Relaxed point defects in Lu6WO12 (R-3)

Each is one defect in a periodic cell, named by the atoms that it adds and removes. Nearby atoms may have rearranged, and its site needn't be the most stable one. Unless it was free, the lattice is the bulk crystal's, which may come from another functional.

Sn in place of one Lu atom (Lu23O48SnW4, charge +1), relaxed in r2SCAN:
76
Lattice="-4.8004 -8.3146 0 4.8004 -8.3146 0 0 -5.543 12.1566" pbc="T T T"
Lu 0.826 -13.211 0.218
Lu -2.252 -10.74 0.218
Lu 1.397 -9.313 0.205
O -1.21 -12.652 0.609
O 1.968 -11.346 0.584
O -0.777 -9.237 0.592
O 3.193 -8.02 1.04
O 0.548 -1.529 1.045
O -3.767 -7.08 1.078
O -1.059 -6.77 1.988
O 1.608 -5.845 2.012
O -0.555 -4.02 2.002
O 1.192 -9.513 2.435
O 0.752 -12.934 2.454
O -1.98 -10.822 2.466
Lu -1.426 -12.853 2.839
Lu 2.235 -11.419 2.805
Lu -0.842 -8.956 2.826
W -0.006 -5.544 3.038
Lu 2.526 -7.989 3.209
Lu 1.412 -14.844 3.255
Lu -3.978 -10.421 3.251
O 3.576 -9.895 3.627
O -0.798 -14.792 3.703
O -2.832 -8.548 3.68
O 0.551 -7.1 4.072
O -1.608 -5.297 4.107
O 1.053 -4.31 4.09
O 1.601 -11.404 5.03
O -0.547 -9.596 5.015
O -0.987 -12.492 5.148
O -4.036 -10.176 5.481
O 2.854 -8.067 5.494
O 1.059 -15.008 5.564
Sn -0.891 -14.641 5.829
Lu 3.398 -10.122 5.85
Lu -2.542 -8.703 5.882
W 0.032 -11.095 6.108
Lu 2.53 -13.497 6.309
Lu -3.371 -12.094 6.287
Lu 0.801 -7.687 6.267
O -2.701 -14.145 6.608
O -1.237 -7.116 6.62
O 4.043 -12.037 6.665
O -1.623 -10.755 7.081
O 1.062 -9.809 7.105
O 0.627 -12.479 7.236
O -0.545 -15.083 7.949
O -1.037 -17.864 8.041
O 1.603 -16.905 8.062
O 2.841 -13.595 8.527
O -3.571 -12.312 8.496
O 0.763 -7.356 8.472
Lu -2.507 -14.223 8.909
Lu 3.987 -11.748 8.9
Lu -1.407 -7.309 8.882
W 0.006 -16.639 9.091
Lu -2.236 -10.767 9.322
Lu 1.413 -9.293 9.33
Lu 0.864 -13.17 9.363
O -1.194 -12.671 9.705
O 2.008 -11.317 9.722
O -0.768 -9.242 9.69
O 0.531 -18.145 10.137
O -1.615 -16.275 10.1
O 1.013 -15.373 10.136
O -0.525 -20.619 11.123
O 3.748 -15.086 11.099
O -3.2 -14.14 11.112
O -1.99 -10.826 11.542
O 0.774 -12.91 11.579
O 1.211 -9.488 11.554
Lu -1.405 -12.851 11.936
Lu 2.259 -11.407 11.944
Lu -0.84 -8.971 11.927
W 0.002 -5.543 12.15

Sn in place of one Lu atom (Lu23O48SnW4, charge -1), loosely relaxed in r2SCAN:
76
Lattice="-4.8004 -8.3146 0 4.8004 -8.3146 0 0 -5.543 12.1566" pbc="T T T"
Lu 0.847 -13.202 0.221
Lu -2.253 -10.771 0.215
Lu 1.404 -9.322 0.216
O -1.202 -12.689 0.594
O 1.979 -11.348 0.603
O -0.774 -9.256 0.585
O 3.193 -8.035 1.022
O -3.734 -7.084 1.016
O 0.549 -1.534 1.041
O -1.062 -6.791 2
O 1.586 -5.831 1.969
O -0.541 -3.996 1.996
O 0.788 -12.933 2.45
O -1.971 -10.846 2.426
O 1.205 -9.521 2.44
Lu -1.392 -12.882 2.817
Lu 2.262 -11.433 2.837
Lu -0.835 -8.993 2.836
W 0.008 -5.543 3.041
Lu 1.438 -14.881 3.231
Lu 2.543 -7.996 3.248
Lu -3.964 -10.451 3.254
O -0.736 -14.855 3.488
O 3.6 -9.894 3.623
O -2.825 -8.609 3.608
O 0.561 -7.047 4.075
O -1.591 -5.226 4.075
O 1.076 -4.31 4.081
O -1 -12.113 4.925
O 1.636 -11.363 5.04
O -0.492 -9.398 5.074
O 1.255 -15.097 5.421
O -4.037 -10.161 5.479
O 2.801 -8.062 5.46
Sn -0.846 -14.562 5.831
Lu 3.368 -10.089 5.865
Lu -2.525 -8.676 5.854
W 0.014 -11.052 6.081
Lu 2.511 -13.512 6.287
Lu -3.393 -12.087 6.297
Lu 0.783 -7.677 6.294
O -2.978 -14.132 6.691
O 4.022 -12.026 6.664
O -1.244 -7.111 6.702
O -1.599 -10.757 7.116
O 1.133 -9.783 7.115
O 0.559 -12.523 7.152
O -1.01 -17.87 8.058
O 1.6 -16.94 8.082
O -0.556 -15.064 8.223
O 2.799 -13.597 8.52
O -3.605 -12.246 8.525
O 0.746 -7.384 8.566
Lu -2.587 -14.172 8.874
Lu 3.944 -11.748 8.887
Lu -1.433 -7.318 8.909
W 0.005 -16.643 9.135
Lu 0.805 -13.225 9.331
Lu -2.258 -10.738 9.339
Lu 1.4 -9.313 9.329
O -1.228 -12.655 9.716
O 1.964 -11.348 9.712
O -0.775 -9.249 9.717
O 0.565 -18.171 10.201
O -1.601 -16.43 10.199
O 1.104 -15.416 10.185
O -0.555 -20.662 11.091
O 3.762 -15.112 11.104
O -3.197 -14.168 11.097
O 0.759 -12.937 11.561
O -1.963 -10.831 11.576
O 1.197 -9.527 11.58
Lu -1.424 -12.87 11.937
Lu 2.246 -11.434 11.93
Lu -0.833 -8.972 11.946
W -0.001 -5.553 12.145

Sn in place of one Lu atom (Lu23O48SnW4, atomic moments summing to 0.9 μB), loosely relaxed in r2SCAN:
76
Lattice="-4.8004 -8.3146 0 4.8004 -8.3146 0 0 -5.543 12.1566" pbc="T T T"
Lu 0.831 -13.201 0.218
Lu -2.251 -10.747 0.215
Lu 1.395 -9.308 0.213
O -1.209 -12.656 0.596
O 1.97 -11.34 0.59
O -0.776 -9.245 0.593
O 3.197 -8.017 1.044
O 0.542 -1.531 1.044
O -3.757 -7.076 1.06
O -1.056 -6.783 1.995
O 1.596 -5.823 1.989
O -0.565 -4.007 2.001
O 0.759 -12.932 2.448
O 1.199 -9.504 2.443
O -1.986 -10.825 2.464
Lu -1.422 -12.854 2.839
Lu 2.233 -11.42 2.828
Lu -0.842 -8.973 2.856
W -0.005 -5.542 3.036
Lu 2.543 -7.984 3.23
Lu 1.408 -14.849 3.254
Lu -3.983 -10.42 3.263
O 3.571 -9.89 3.64
O -0.784 -14.789 3.672
O -2.841 -8.556 3.656
O 0.586 -7.058 4.074
O -1.615 -5.296 4.094
O 1.036 -4.296 4.084
O -1.034 -12.469 5.079
O 1.627 -11.419 5.051
O -0.528 -9.445 5.055
O 1.087 -15.05 5.535
O -4.037 -10.17 5.485
O 2.89 -8.026 5.502
Sn -0.856 -14.574 5.847
Lu 3.365 -10.103 5.877
Lu -2.528 -8.699 5.877
W 0.013 -11.106 6.093
Lu 2.51 -13.492 6.302
Lu -3.374 -12.091 6.28
Lu 0.794 -7.708 6.263
O -2.714 -14.137 6.631
O -1.24 -7.098 6.643
O 4.035 -12.032 6.667
O -1.629 -10.759 7.075
O 1.154 -9.785 7.088
O 0.544 -12.66 7.157
O -0.557 -15.112 8.006
O -1.008 -17.883 8.059
O 1.619 -16.919 8.079
O 2.834 -13.592 8.529
O -3.576 -12.305 8.5
O 0.759 -7.355 8.489
Lu -2.52 -14.217 8.901
Lu 3.981 -11.753 8.896
Lu -1.41 -7.305 8.883
W 0.012 -16.641 9.1
Lu 0.844 -13.183 9.325
Lu -2.242 -10.759 9.317
Lu 1.409 -9.301 9.299
O -1.206 -12.672 9.711
O 1.994 -11.326 9.708
O -0.769 -9.242 9.69
O -1.611 -16.317 10.127
O 1.034 -15.375 10.147
O 0.55 -18.158 10.16
O -0.536 -20.632 11.114
O 3.746 -15.089 11.104
O -3.198 -14.149 11.113
O 0.772 -12.914 11.571
O -1.981 -10.829 11.551
O 1.204 -9.494 11.555
Lu -1.405 -12.861 11.938
Lu 2.249 -11.404 11.928
Lu -0.84 -8.97 11.927
W 0 -5.544 12.151

Sn in place of one Lu atom (Lu23O48SnW4, charge +1), relaxed in HSE06:
76
Lattice="-4.8004 -8.3146 0 4.8004 -8.3146 0 0 -5.543 12.1566" pbc="T T T"
Lu 0.821 -13.208 0.218
Lu -2.248 -10.741 0.219
Lu 1.392 -9.315 0.207
O -1.214 -12.655 0.614
O 1.971 -11.346 0.587
O -0.781 -9.235 0.597
O 3.201 -8.022 1.036
O 0.545 -1.521 1.041
O -3.771 -7.085 1.073
O -1.054 -6.767 1.994
O 1.599 -5.841 2.018
O -0.557 -4.028 2.007
O 1.192 -9.507 2.434
O 0.753 -12.938 2.453
O -1.988 -10.823 2.467
Lu -1.423 -12.847 2.844
Lu 2.227 -11.416 2.806
Lu -0.844 -8.961 2.829
W -0.008 -5.545 3.039
Lu 2.529 -7.989 3.206
Lu 1.402 -14.844 3.256
Lu -3.981 -10.416 3.251
O 3.572 -9.898 3.63
O -0.807 -14.784 3.714
O -2.83 -8.543 3.684
O 0.55 -7.094 4.069
O -1.604 -5.303 4.102
O 1.046 -4.315 4.084
O 1.591 -11.401 5.033
O -0.545 -9.602 5.022
O -0.977 -12.489 5.156
O -4.033 -10.18 5.478
O 2.856 -8.065 5.494
O 1.051 -14.998 5.565
Sn -0.89 -14.648 5.827
Lu 3.401 -10.122 5.852
Lu -2.548 -8.703 5.883
W 0.032 -11.098 6.109
Lu 2.532 -13.5 6.31
Lu -3.373 -12.095 6.282
Lu 0.799 -7.686 6.265
O -2.684 -14.142 6.6
O -1.239 -7.121 6.622
O 4.039 -12.035 6.665
O -1.616 -10.76 7.075
O 1.06 -9.813 7.098
O 0.629 -12.464 7.238
O -0.543 -15.094 7.944
O -1.033 -17.861 8.046
O 1.6 -16.903 8.066
O 2.838 -13.599 8.524
O -3.566 -12.309 8.489
O 0.771 -7.359 8.465
Lu -2.505 -14.221 8.904
Lu 3.989 -11.755 8.9
Lu -1.398 -7.308 8.883
W 0.007 -16.639 9.088
Lu -2.229 -10.771 9.32
Lu 1.41 -9.296 9.328
Lu 0.867 -13.164 9.365
O -1.193 -12.677 9.707
O 2.018 -11.314 9.726
O -0.769 -9.24 9.692
O 0.53 -18.136 10.131
O -1.606 -16.277 10.094
O 1.006 -15.376 10.129
O -0.523 -20.625 11.127
O 3.752 -15.082 11.105
O -3.208 -14.137 11.114
O -1.997 -10.83 11.54
O 0.778 -12.913 11.578
O 1.211 -9.481 11.552
Lu -1.4 -12.852 11.936
Lu 2.254 -11.404 11.946
Lu -0.842 -8.977 11.926
W -4.797 -13.857 12.149

Sn in place of one Lu atom (Lu23O48SnW4, atomic moments summing to 1 μB), loosely relaxed in HSE06:
76
Lattice="-4.8004 -8.3146 0 4.8004 -8.3146 0 0 -5.543 12.1566" pbc="T T T"
Lu 0.83 -13.198 0.218
Lu -2.249 -10.745 0.218
Lu 1.391 -9.306 0.215
O -1.209 -12.654 0.601
O 1.972 -11.338 0.593
O -0.778 -9.242 0.598
O 3.208 -8.019 1.046
O 0.542 -1.52 1.044
O -3.763 -7.08 1.06
O -1.049 -6.779 1.999
O 1.588 -5.817 1.996
O -0.568 -4.017 2.006
O 0.758 -12.933 2.449
O 1.199 -9.499 2.444
O -1.991 -10.826 2.471
Lu -1.42 -12.851 2.849
Lu 2.227 -11.416 2.83
Lu -0.843 -8.974 2.863
W -0.009 -5.543 3.037
Lu 2.548 -7.982 3.233
Lu 1.397 -14.851 3.255
Lu -3.989 -10.415 3.267
O 3.566 -9.892 3.646
O -0.789 -14.785 3.684
O -2.842 -8.552 3.662
O 0.586 -7.051 4.07
O -1.612 -5.307 4.091
O 1.023 -4.3 4.082
O -1.036 -12.517 5.105
O 1.617 -11.423 5.055
O -0.53 -9.447 5.061
O 1.061 -15.038 5.539
O -4.034 -10.175 5.483
O 2.898 -8.014 5.503
Sn -0.858 -14.564 5.844
Lu 3.363 -10.099 5.883
Lu -2.534 -8.697 5.877
W 0.013 -11.111 6.099
Lu 2.505 -13.491 6.303
Lu -3.376 -12.095 6.275
Lu 0.792 -7.718 6.255
O -2.686 -14.136 6.627
O -1.241 -7.101 6.642
O 4.031 -12.03 6.667
O -1.626 -10.762 7.065
O 1.156 -9.79 7.082
O 0.545 -12.678 7.155
O -0.553 -15.135 7.977
O -1.002 -17.88 8.065
O 1.612 -16.911 8.08
O 2.838 -13.593 8.529
O -3.571 -12.307 8.493
O 0.763 -7.357 8.477
Lu -2.516 -14.219 8.894
Lu 3.987 -11.758 8.894
Lu -1.403 -7.303 8.878
W 0.012 -16.638 9.096
Lu 0.852 -13.171 9.321
Lu -2.237 -10.763 9.314
Lu 1.409 -9.301 9.293
O -1.203 -12.677 9.71
O 2.003 -11.321 9.711
O -0.769 -9.241 9.688
O 0.55 -18.144 10.149
O -1.598 -16.307 10.116
O 1.019 -15.374 10.138
O -0.533 -20.637 11.12
O 3.754 -15.084 11.107
O -3.207 -14.145 11.116
O -1.984 -10.83 11.545
O 1.206 -9.486 11.55
O 0.776 -12.912 11.571
Lu -1.398 -12.859 11.937
Lu 2.248 -11.399 11.933
Lu -0.841 -8.973 11.927
W 0.001 -5.543 12.151

Sn in place of one Lu atom (Lu23O48SnW4, charge -1), relaxed in HSE06:
76
Lattice="-4.8004 -8.3146 0 4.8004 -8.3146 0 0 -5.543 12.1566" pbc="T T T"
Lu 0.847 -13.2 0.223
Lu -2.247 -10.775 0.213
Lu 1.4 -9.324 0.216
O -1.202 -12.696 0.596
O 1.985 -11.346 0.605
O -0.777 -9.256 0.587
O 3.201 -8.039 1.016
O -3.738 -7.09 1.011
O 0.547 -1.529 1.037
O -1.056 -6.788 2.005
O 1.579 -5.83 1.972
O -0.538 -4.004 2
O 0.791 -12.936 2.448
O -1.979 -10.849 2.422
O 1.208 -9.517 2.438
Lu -1.388 -12.878 2.817
Lu 2.26 -11.432 2.837
Lu -0.833 -9.001 2.837
W 0.009 -5.546 3.041
Lu 1.432 -14.884 3.232
Lu 2.553 -7.999 3.246
Lu -3.964 -10.445 3.254
O -0.739 -14.85 3.487
O 3.599 -9.899 3.625
O -2.817 -8.607 3.609
O 0.564 -7.041 4.069
O -1.583 -5.232 4.072
O 1.071 -4.314 4.074
O -0.992 -12.084 4.92
O 1.632 -11.357 5.043
O -0.487 -9.396 5.08
O 1.256 -15.098 5.421
O -4.033 -10.165 5.477
O 2.806 -8.056 5.46
Sn -0.846 -14.564 5.822
Lu 3.373 -10.086 5.865
Lu -2.528 -8.675 5.856
W 0.015 -11.047 6.078
Lu 2.514 -13.516 6.287
Lu -3.401 -12.088 6.296
Lu 0.782 -7.668 6.294
O -2.989 -14.128 6.699
O 4.013 -12.022 6.668
O -1.247 -7.115 6.707
O 0.562 -12.501 7.149
O -1.591 -10.759 7.112
O 1.128 -9.779 7.106
O -1.004 -17.867 8.064
O 1.591 -16.938 8.086
O -0.555 -15.075 8.233
O 2.791 -13.601 8.519
O -3.604 -12.24 8.524
O 0.746 -7.389 8.568
Lu -2.595 -14.172 8.872
Lu 3.945 -11.755 8.887
Lu -1.433 -7.319 8.908
W 0.004 -16.644 9.135
Lu 0.803 -13.219 9.333
Lu -2.255 -10.74 9.338
Lu 1.394 -9.315 9.328
O -1.233 -12.662 9.717
O 1.97 -11.346 9.715
O -0.78 -9.248 9.72
O 0.565 -18.164 10.199
O -1.591 -16.436 10.196
O 1.098 -15.422 10.182
O -0.551 -20.67 11.096
O 3.767 -15.108 11.108
O -3.205 -14.169 11.103
O 0.762 -12.941 11.559
O -1.968 -10.836 11.574
O 1.198 -9.523 11.577
Lu -1.422 -12.874 11.937
Lu 2.244 -11.432 11.93
Lu -0.833 -8.978 11.945
W 0 -5.555 12.145

Ta in place of one Lu atom (Lu23O48TaW4, charge +2), loosely relaxed in r2SCAN:
76
Lattice="-4.8004 -8.3146 0 4.8004 -8.3146 0 0 -5.543 12.1566" pbc="T T T"
Lu 0.82 -13.218 0.228
Lu -2.253 -10.737 0.219
Lu 1.398 -9.314 0.19
O -1.211 -12.646 0.621
O 1.962 -11.349 0.586
O -0.778 -9.236 0.586
O 3.184 -8.005 1.035
O 0.537 -1.525 1.044
O -3.773 -7.084 1.095
O -1.055 -6.765 1.993
O 1.626 -5.859 2.042
O -0.558 -4.02 2.022
O 1.191 -9.497 2.425
O 0.745 -12.938 2.475
O -2.002 -10.824 2.464
Lu 2.218 -11.4 2.8
Lu -0.853 -8.963 2.811
Lu -1.433 -12.836 2.85
W -0.009 -5.544 3.049
Lu -3.995 -10.414 3.248
Lu 2.513 -7.966 3.17
Lu 1.427 -14.845 3.256
O 3.554 -9.866 3.652
O -2.839 -8.542 3.693
O -0.798 -14.787 3.787
O 0.562 -7.118 4.087
O -1.598 -5.33 4.128
O 1.049 -4.312 4.1
O 1.594 -11.434 5.034
O -0.592 -9.719 4.953
O -0.996 -12.624 5.192
O -4.041 -10.178 5.487
O 2.947 -7.967 5.527
O 1.01 -15.002 5.604
Ta -0.889 -14.606 5.813
Lu 3.408 -10.113 5.859
Lu -2.525 -8.735 5.882
W 0.056 -11.089 6.123
Lu 2.544 -13.505 6.316
Lu -3.375 -12.091 6.287
Lu 0.824 -7.625 6.281
O -2.686 -14.14 6.607
O -1.227 -7.136 6.61
O 4.033 -12.023 6.655
O -1.609 -10.773 7.072
O 1.06 -9.792 7.066
O 0.614 -12.521 7.222
O -0.574 -15.135 7.816
O -1.061 -17.868 8.038
O 1.605 -16.914 8.05
O 2.854 -13.591 8.52
O -3.566 -12.312 8.49
O 0.767 -7.352 8.471
Lu -2.497 -14.223 8.915
Lu 3.996 -11.746 8.907
Lu -1.406 -7.308 8.884
W 0.01 -16.653 9.078
Lu -2.224 -10.777 9.324
Lu 1.42 -9.285 9.344
Lu 0.888 -13.135 9.374
O -1.181 -12.681 9.696
O 2.02 -11.305 9.725
O -0.764 -9.24 9.687
O 0.524 -18.135 10.125
O -1.612 -16.244 10.07
O 0.985 -15.346 10.086
O -0.516 -20.603 11.132
O 3.73 -15.078 11.103
O -3.208 -14.132 11.108
O -1.997 -10.827 11.537
O 0.779 -12.901 11.582
O 1.213 -9.481 11.553
Lu -1.395 -12.848 11.933
Lu -0.844 -8.972 11.927
Lu 2.266 -11.405 11.959
W -4.796 -13.855 12.146

Ta in place of one Lu atom (Lu23O48TaW4), loosely relaxed in r2SCAN:
76
Lattice="-4.8004 -8.3146 0 4.8004 -8.3146 0 0 -5.543 12.1566" pbc="T T T"
W -4.793 -8.318 0.036
Lu 1.393 -9.343 0.14
Lu 0.808 -13.199 0.172
Lu -2.238 -10.745 0.179
O -1.216 -12.652 0.604
O 1.964 -11.36 0.606
O -0.767 -9.252 0.574
O 0.562 -1.545 1.049
O 3.2 -8.037 1.073
O -3.791 -7.083 1.13
O -1.011 -6.805 1.986
O 1.624 -5.871 2.02
O -0.554 -4.022 2.021
O -1.989 -10.83 2.426
O 1.19 -9.506 2.446
O 0.73 -12.953 2.473
Lu 2.219 -11.412 2.817
Lu -0.854 -8.984 2.827
Lu -1.444 -12.865 2.864
W -0.012 -5.563 3.042
Lu 2.52 -7.975 3.213
Lu 1.336 -14.848 3.322
Lu -3.972 -10.451 3.252
O 3.593 -9.884 3.631
O -2.846 -8.555 3.686
O -0.836 -14.782 3.939
O 0.592 -7.05 4.108
O -1.628 -5.34 4.1
O 1.062 -4.323 4.079
O -1.053 -12.072 4.929
O 1.647 -11.394 5.05
O -0.48 -9.407 5.066
O -3.991 -10.234 5.479
O 2.801 -8.17 5.517
O 1.07 -15.063 5.626
Lu 3.451 -10.201 5.896
Lu -2.492 -8.755 5.903
Ta -0.807 -15.086 6.114
W 0.016 -11.09 6.075
Lu 2.532 -13.498 6.328
Lu -3.292 -12.148 6.268
Lu 0.732 -7.726 6.273
O -2.509 -14.195 6.595
O 4.106 -12.117 6.635
O -1.265 -7.106 6.654
O -1.619 -10.755 7.092
O 1.015 -9.779 7.119
O 0.585 -12.489 7.166
O -1.186 -18.041 8.086
O 1.683 -16.971 8.074
O -0.428 -14.807 8.058
O 2.825 -13.582 8.516
O -3.548 -12.343 8.464
O 0.749 -7.325 8.472
W -0.019 -16.648 8.882
Lu 4.013 -11.753 8.94
Lu -1.448 -7.3 8.93
Lu -2.506 -14.212 8.957
Lu -2.27 -10.732 9.319
Lu 1.436 -9.309 9.288
Lu 0.836 -13.201 9.355
O -1.207 -12.64 9.744
O 1.996 -11.342 9.743
O -0.769 -9.235 9.715
O 0.509 -18.228 10.047
O -1.625 -16.24 9.973
O 1.077 -15.385 10.085
O 3.749 -15.085 11.133
O -3.191 -14.13 11.145
O -0.523 -20.633 11.152
O 0.78 -12.919 11.59
O -1.99 -10.826 11.571
O 1.213 -9.486 11.55
Lu -1.383 -12.847 11.938
Lu 2.25 -11.402 11.931
Lu -0.836 -8.977 11.927

Ta in place of one Lu atom (Lu23O48TaW4, charge +1, atomic moments summing to 1 μB), loosely relaxed in r2SCAN:
76
Lattice="-4.8004 -8.3146 0 4.8004 -8.3146 0 0 -5.543 12.1566" pbc="T T T"
Lu 0.826 -13.22 0.234
Lu -2.25 -10.744 0.232
Lu 1.392 -9.319 0.203
O -1.206 -12.647 0.623
O 1.964 -11.355 0.594
O -0.776 -9.247 0.602
O 3.19 -8.018 1.042
O -3.764 -7.091 1.098
O 0.548 -1.53 1.058
O -1.044 -6.779 1.995
O 1.629 -5.846 2.029
O -0.563 -4.018 2.021
O 1.195 -9.506 2.439
O 0.748 -12.949 2.478
O -1.99 -10.829 2.494
Lu 2.217 -11.412 2.835
Lu -1.43 -12.849 2.862
Lu -0.843 -8.971 2.863
W -0.007 -5.548 3.047
Lu 2.53 -7.978 3.18
Lu 1.421 -14.855 3.271
Lu -3.998 -10.416 3.274
O 3.553 -9.871 3.655
O -2.842 -8.55 3.693
O -0.795 -14.796 3.775
O 0.595 -7.09 4.078
O -1.596 -5.344 4.121
O 1.049 -4.306 4.092
O 1.654 -11.47 5.063
O -0.534 -9.503 5.051
O -1.04 -12.665 5.185
O -4.047 -10.184 5.49
O 2.948 -7.967 5.515
O 1.018 -15.016 5.592
Ta -0.877 -14.608 5.819
Lu 3.368 -10.121 5.886
Lu -2.512 -8.749 5.898
W 0.039 -11.113 6.121
Lu 2.527 -13.494 6.325
Lu -3.385 -12.107 6.288
Lu 0.788 -7.702 6.261
O -2.684 -14.16 6.618
O -1.243 -7.121 6.637
O 4.034 -12.029 6.677
O -1.662 -10.769 7.04
O 1.172 -9.781 7.056
O 0.596 -12.642 7.198
O -0.578 -15.183 7.83
O -1.033 -17.895 8.065
O 1.62 -16.924 8.078
O 2.865 -13.594 8.547
O -3.558 -12.33 8.502
O 0.765 -7.363 8.474
Lu -2.496 -14.245 8.9
Lu 4.009 -11.756 8.914
Lu -1.397 -7.311 8.885
W 0.014 -16.657 9.087
Lu -2.221 -10.782 9.309
Lu 1.421 -9.298 9.306
Lu 0.891 -13.134 9.357
O -1.184 -12.698 9.699
O 2.028 -11.313 9.733
O -0.761 -9.254 9.687
O 0.537 -18.147 10.139
O -1.608 -16.261 10.085
O 0.987 -15.347 10.1
O -0.512 -20.611 11.144
O 3.738 -15.093 11.117
O -3.206 -14.144 11.114
O -1.993 -10.842 11.541
O 0.782 -12.906 11.591
O 1.214 -9.485 11.558
Lu -1.388 -12.866 11.933
Lu -0.843 -8.986 11.926
Lu 2.263 -11.402 11.957
W -4.79 -13.864 12.155

Ta in place of one Lu atom (Lu23O48TaW4, charge +2), relaxed in HSE06:
76
Lattice="-4.8004 -8.3146 0 4.8004 -8.3146 0 0 -5.543 12.1566" pbc="T T T"
Lu 0.816 -13.215 0.228
Lu -2.25 -10.739 0.22
Lu 1.392 -9.315 0.191
O -1.215 -12.649 0.626
O 1.965 -11.348 0.588
O -0.783 -9.235 0.591
O 3.192 -8.006 1.031
O 0.533 -1.518 1.041
O -3.778 -7.089 1.092
O -1.05 -6.764 1.999
O 1.618 -5.855 2.046
O -0.557 -4.029 2.026
O 1.192 -9.494 2.423
O 0.746 -12.941 2.474
O -2.008 -10.827 2.466
Lu 2.214 -11.399 2.8
Lu -0.852 -8.969 2.814
Lu -1.43 -12.835 2.855
W -0.01 -5.546 3.048
Lu -3.997 -10.41 3.248
Lu 2.517 -7.968 3.165
Lu 1.421 -14.844 3.258
O 3.55 -9.87 3.655
O -2.835 -8.538 3.698
O -0.808 -14.782 3.799
O 0.565 -7.113 4.083
O -1.592 -5.336 4.124
O 1.044 -4.318 4.095
O 1.583 -11.431 5.036
O -0.587 -9.725 4.962
O -0.988 -12.631 5.205
O -4.037 -10.18 5.483
O 2.948 -7.962 5.526
O 1.006 -14.992 5.604
Ta -0.887 -14.612 5.815
Lu 3.413 -10.11 5.861
Lu -2.527 -8.733 5.883
W 0.058 -11.091 6.127
Lu 2.546 -13.506 6.317
Lu -3.381 -12.092 6.284
Lu 0.822 -7.624 6.28
O -2.674 -14.137 6.6
O -1.226 -7.14 6.613
O 4.027 -12.019 6.655
O -1.603 -10.779 7.065
O 1.057 -9.796 7.061
O 0.618 -12.505 7.226
O -0.572 -15.139 7.81
O -1.057 -17.861 8.041
O 1.6 -16.909 8.053
O 2.851 -13.595 8.519
O -3.563 -12.308 8.484
O 0.774 -7.355 8.464
Lu -2.494 -14.222 8.909
Lu 3.996 -11.752 8.906
Lu -1.398 -7.308 8.886
W 0.01 -16.651 9.075
Lu -2.219 -10.78 9.322
Lu 1.418 -9.284 9.344
Lu 0.888 -13.132 9.375
O -1.182 -12.685 9.699
O 2.027 -11.301 9.727
O -0.766 -9.239 9.688
O 0.52 -18.124 10.119
O -1.602 -16.245 10.064
O 0.979 -15.348 10.077
O -0.514 -20.61 11.135
O 3.734 -15.074 11.11
O -3.217 -14.13 11.111
O -2.005 -10.831 11.534
O 1.214 -9.475 11.55
O 0.781 -12.905 11.582
Lu -1.393 -12.85 11.934
Lu -0.844 -8.979 11.926
Lu 2.26 -11.402 11.959
W -4.796 -13.854 12.145

Ta in place of one Lu atom (Lu23O48TaW4, charge +1, atomic moments summing to 1 μB), loosely relaxed in HSE06:
76
Lattice="-4.8004 -8.3146 0 4.8004 -8.3146 0 0 -5.543 12.1566" pbc="T T T"
Lu 0.825 -13.216 0.233
Lu -2.245 -10.747 0.23
Lu 1.387 -9.322 0.204
O -1.209 -12.654 0.625
O 1.97 -11.353 0.594
O -0.781 -9.243 0.603
O 3.197 -8.02 1.043
O -3.771 -7.095 1.096
O 0.547 -1.521 1.054
O -1.04 -6.778 2.001
O 1.623 -5.843 2.033
O -0.562 -4.028 2.025
O 1.197 -9.502 2.436
O 0.75 -12.953 2.474
O -1.994 -10.832 2.49
Lu 2.213 -11.411 2.834
Lu -1.428 -12.844 2.867
Lu -0.84 -8.979 2.867
W -0.007 -5.551 3.048
Lu 2.532 -7.982 3.186
Lu 1.417 -14.854 3.274
Lu -3.994 -10.414 3.274
O 3.553 -9.876 3.658
O -2.838 -8.546 3.695
O -0.799 -14.792 3.789
O 0.596 -7.083 4.075
O -1.589 -5.35 4.119
O 1.04 -4.312 4.087
O 1.637 -11.469 5.061
O -0.525 -9.51 5.056
O -1.031 -12.663 5.185
O -4.044 -10.187 5.489
O 2.959 -7.951 5.519
O 1.005 -15.016 5.593
Ta -0.876 -14.593 5.824
Lu 3.364 -10.12 5.887
Lu -2.508 -8.75 5.897
W 0.042 -11.118 6.124
Lu 2.52 -13.49 6.326
Lu -3.382 -12.108 6.284
Lu 0.785 -7.707 6.258
O -2.67 -14.157 6.617
O -1.243 -7.12 6.641
O 4.033 -12.027 6.677
O -1.643 -10.776 7.037
O 1.166 -9.79 7.054
O 0.586 -12.645 7.196
O -0.575 -15.187 7.826
O -1.028 -17.89 8.066
O 1.616 -16.918 8.08
O 2.859 -13.6 8.547
O -3.561 -12.321 8.498
O 0.773 -7.368 8.47
Lu -2.497 -14.238 8.895
Lu 4.001 -11.762 8.911
Lu -1.388 -7.311 8.885
W 0.014 -16.657 9.082
Lu -2.214 -10.785 9.309
Lu 1.419 -9.305 9.304
Lu 0.887 -13.129 9.352
O -1.186 -12.701 9.705
O 2.03 -11.313 9.736
O -0.762 -9.251 9.689
O 0.536 -18.138 10.135
O -1.602 -16.262 10.077
O 0.981 -15.349 10.092
O -0.512 -20.619 11.148
O 3.743 -15.088 11.123
O -3.214 -14.141 11.117
O -1.999 -10.842 11.538
O 0.783 -12.912 11.588
O 1.216 -9.479 11.554
Lu -1.386 -12.861 11.935
Lu -0.84 -8.992 11.926
Lu 2.254 -11.4 11.956
W -4.79 -13.864 12.155
